Relaxed structures from a DFT study of the reaction AsH3(g) → AsH2* + H* (dissociative adsorption; AsH2 goes to the Ge atom and H to the Sn atom) at neighbouring atoms of two dimers in one row (bare Ge and bare Sn) on clean Ge(001)-2×1

They can include metastable forms and reference structures, such as a clean host or a free molecule. Learned potentials proposed many of the starting structures, and made any amorphous part.

A slab (AsGe111H37Sn), relaxed in r2SCAN+rVV10 with the first 64 atoms held:
150
Lattice="16.001 0 0 0 16.001 0 0 0 25" pbc="T T F"
H 2 0.829 6
H 6 0.829 6
H 10.001 0.829 6
H 14.001 0.829 6
H 2 3.171 6
H 6 3.171 6
H 10.001 3.171 6
H 14.001 3.171 6
H 2 4.829 6
H 6 4.829 6
H 10.001 4.829 6
H 14.001 4.829 6
H 2 7.171 6
H 6 7.171 6
H 10.001 7.171 6
H 14.001 7.171 6
H 2 8.83 6
H 6 8.83 6
H 10.001 8.83 6
H 14.001 8.83 6
H 2 11.172 6
H 6 11.172 6
H 10.001 11.172 6
H 14.001 11.172 6
H 2 12.83 6
H 6 12.83 6
H 10.001 12.83 6
H 14.001 12.83 6
H 2 15.172 6
H 6 15.172 6
H 10.001 15.172 6
H 14.001 15.172 6
Ge 2 2 7
Ge 6 2 7
Ge 10.001 2 7
Ge 14.001 2 7
Ge 2 6 7
Ge 6 6 7
Ge 10.001 6 7
Ge 14.001 6 7
Ge 2 10.001 7
Ge 6 10.001 7
Ge 10.001 10.001 7
Ge 14.001 10.001 7
Ge 2 14.001 7
Ge 6 14.001 7
Ge 10.001 14.001 7
Ge 14.001 14.001 7
Ge 0 2 8.414
Ge 4 2 8.414
Ge 8.001 2 8.414
Ge 12.001 2 8.414
Ge 0 6 8.414
Ge 4 6 8.414
Ge 8.001 6 8.414
Ge 12.001 6 8.414
Ge 0 10.001 8.414
Ge 4 10.001 8.414
Ge 8.001 10.001 8.414
Ge 12.001 10.001 8.414
Ge 0 14.001 8.414
Ge 4 14.001 8.414
Ge 8.001 14.001 8.414
Ge 12.001 14.001 8.414
Ge 4.056 0.004 9.817
Ge 7.992 0.004 9.825
Ge 12.056 0.002 9.826
Ge 15.983 0.001 9.826
Ge 4.016 4 9.825
Ge 7.94 3.999 9.824
Ge 12.015 3.995 9.82
Ge 15.941 4 9.821
Ge 4.058 7.998 9.82
Ge 7.985 8 9.822
Ge 12.045 8.001 9.825
Ge 15.986 8 9.826
Ge 4.018 12 9.828
Ge 7.955 12.001 9.825
Ge 12.019 12.001 9.822
Ge 15.94 12.001 9.823
Ge 2.029 0.001 11.143
Ge 1.969 4 11.144
Ge 9.976 3.996 11.142
Ge 2.03 7.999 11.147
Ge 1.97 11.999 11.146
Ge 10.017 8.011 11.156
Ge 9.984 11.994 11.151
Ge 10.029 15.987 11.16
Ge 6.023 0.015 11.311
Ge 5.972 4.009 11.332
Ge 13.973 3.995 11.321
Ge 6.023 7.989 11.32
Ge 14.018 8.002 11.319
Ge 5.986 11.998 11.326
Ge 13.975 12.006 11.33
Ge 14.025 15.998 11.331
Ge 1.998 2 12.533
Ge 10 1.998 12.547
Ge 2.001 5.999 12.537
Ge 9.968 5.992 12.509
Ge 1.997 9.999 12.538
Ge 9.997 10.008 12.533
Ge 1.999 14.002 12.533
Ge 10.038 13.988 12.533
Ge 5.992 2.007 12.788
Ge 14.005 2.002 12.79
Ge 6.014 5.999 12.803
Ge 14.012 5.998 12.772
Ge 5.987 9.99 12.775
Ge 14.003 9.994 12.781
Ge 5.977 14.02 12.761
Ge 13.988 14.007 12.799
Ge 3.909 1.877 14.129
Ge 11.924 1.861 14.146
Ge 0.087 2.128 14.13
Ge 8.068 2.187 14.145
Ge 0.086 5.869 14.132
Ge 8.123 5.89 14.106
Ge 11.903 6.023 14.069
Ge 3.919 6.133 14.129
Ge 3.913 9.87 14.131
Ge 8.089 9.947 14.066
Ge 11.896 10.002 14.077
Ge 0.082 10.129 14.129
Ge 0.082 13.87 14.123
Ge 3.911 14.138 14.13
Ge 8.078 14.061 14.055
Ge 11.896 14.097 14.126
Ge 9.042 0.111 14.919
Ge 3.012 4.008 14.917
Ge 10.954 3.953 14.942
Ge 0.983 8 14.918
Ge 3.018 12.004 14.911
Ge 0.985 15.997 14.914
Ge 8.695 7.938 15.315
Ge 11.197 8.006 15.331
Ge 11.435 12.031 15.363
Sn 8.775 12.01 15.537
Ge 3.376 0.006 15.745
Ge 0.62 3.997 15.745
Ge 8.571 4.044 15.748
Ge 3.376 7.999 15.745
Ge 0.625 12.003 15.738
Ge 11.421 15.982 15.74
H 11.744 7.973 16.77
H 12.078 11.995 16.761
H 8.134 12.056 17.132
H 6.448 7.899 17.155
As 7.884 8.121 17.613
H 8.081 6.632 17.853

A slab (AsGe111H35Sn), relaxed in r2SCAN+rVV10 with the first 64 atoms held:
148
Lattice="16.001 0 0 0 16.001 0 0 0 25" pbc="T T F"
H 2 0.829 6
H 6 0.829 6
H 10.001 0.829 6
H 14.001 0.829 6
H 2 3.171 6
H 6 3.171 6
H 10.001 3.171 6
H 14.001 3.171 6
H 2 4.829 6
H 6 4.829 6
H 10.001 4.829 6
H 14.001 4.829 6
H 2 7.171 6
H 6 7.171 6
H 10.001 7.171 6
H 14.001 7.171 6
H 2 8.83 6
H 6 8.83 6
H 10.001 8.83 6
H 14.001 8.83 6
H 2 11.172 6
H 6 11.172 6
H 10.001 11.172 6
H 14.001 11.172 6
H 2 12.83 6
H 6 12.83 6
H 10.001 12.83 6
H 14.001 12.83 6
H 2 15.172 6
H 6 15.172 6
H 10.001 15.172 6
H 14.001 15.172 6
Ge 2 2 7
Ge 6 2 7
Ge 10.001 2 7
Ge 14.001 2 7
Ge 2 6 7
Ge 6 6 7
Ge 10.001 6 7
Ge 14.001 6 7
Ge 2 10.001 7
Ge 6 10.001 7
Ge 10.001 10.001 7
Ge 14.001 10.001 7
Ge 2 14.001 7
Ge 6 14.001 7
Ge 10.001 14.001 7
Ge 14.001 14.001 7
Ge 0 2 8.414
Ge 4 2 8.414
Ge 8.001 2 8.414
Ge 12.001 2 8.414
Ge 0 6 8.414
Ge 4 6 8.414
Ge 8.001 6 8.414
Ge 12.001 6 8.414
Ge 0 10.001 8.414
Ge 4 10.001 8.414
Ge 8.001 10.001 8.414
Ge 12.001 10.001 8.414
Ge 0 14.001 8.414
Ge 4 14.001 8.414
Ge 8.001 14.001 8.414
Ge 12.001 14.001 8.414
Ge 4.055 0.004 9.816
Ge 7.99 0.002 9.824
Ge 12.055 0.001 9.827
Ge 15.984 0.002 9.824
Ge 4.015 4 9.824
Ge 7.94 4 9.824
Ge 12.015 3.995 9.819
Ge 15.942 4 9.82
Ge 4.058 7.998 9.819
Ge 7.985 8.001 9.825
Ge 12.044 8.002 9.827
Ge 15.986 8 9.824
Ge 4.019 12.001 9.828
Ge 7.957 11.999 9.83
Ge 12.02 12 9.825
Ge 15.941 12.002 9.822
Ge 2.029 0.002 11.142
Ge 1.97 4.002 11.143
Ge 9.977 3.993 11.14
Ge 2.03 8.001 11.145
Ge 1.971 12.001 11.144
Ge 10.02 8.007 11.165
Ge 9.991 11.987 11.165
Ge 10.028 15.984 11.16
Ge 6.021 0.017 11.309
Ge 14.026 0.001 11.327
Ge 5.97 4.008 11.329
Ge 13.975 3.994 11.318
Ge 6.02 7.989 11.321
Ge 14.021 8.002 11.317
Ge 5.984 12.001 11.328
Ge 13.977 12.01 11.329
Ge 1.998 2.002 12.531
Ge 9.999 1.994 12.543
Ge 2 6.001 12.535
Ge 9.958 5.989 12.515
Ge 1.997 10.001 12.535
Ge 1.998 14.003 12.533
Ge 10.029 13.982 12.542
Ge 9.972 9.998 12.562
Ge 5.993 2.007 12.787
Ge 14.004 2.003 12.787
Ge 6.009 5.997 12.801
Ge 14.016 5.997 12.768
Ge 5.978 9.991 12.774
Ge 14.009 9.996 12.776
Ge 5.975 14.024 12.76
Ge 13.99 14.012 12.796
Ge 3.909 1.877 14.127
Ge 11.921 1.873 14.135
Ge 0.087 2.129 14.127
Ge 8.069 2.19 14.14
Ge 0.086 5.867 14.129
Ge 8.11 5.883 14.108
Ge 11.912 6.039 14.07
Ge 3.916 6.134 14.128
Ge 3.908 9.871 14.13
Ge 8.058 9.946 14.09
Ge 11.918 10.015 14.091
Ge 0.084 10.131 14.126
Ge 0.081 13.873 14.121
Ge 3.91 14.139 14.129
Ge 8.068 14.063 14.063
Ge 11.906 14.113 14.128
Ge 9.042 0.113 14.913
Ge 3.011 4.007 14.915
Ge 10.964 3.969 14.931
Ge 0.979 8 14.915
Ge 3.016 12.005 14.912
Ge 0.985 15.998 14.912
Ge 8.68 7.931 15.315
Ge 11.208 8.015 15.35
Ge 11.461 12.044 15.389
Sn 8.779 12.013 15.54
Ge 3.376 0.008 15.743
Ge 0.619 3.997 15.744
Ge 8.581 4.041 15.748
Ge 3.371 8 15.743
Ge 0.621 12.005 15.737
Ge 11.42 15.998 15.732
H 6.426 7.883 17.144
H 8.109 12.066 17.123
As 7.86 8.1 17.612
H 8.052 6.608 17.842
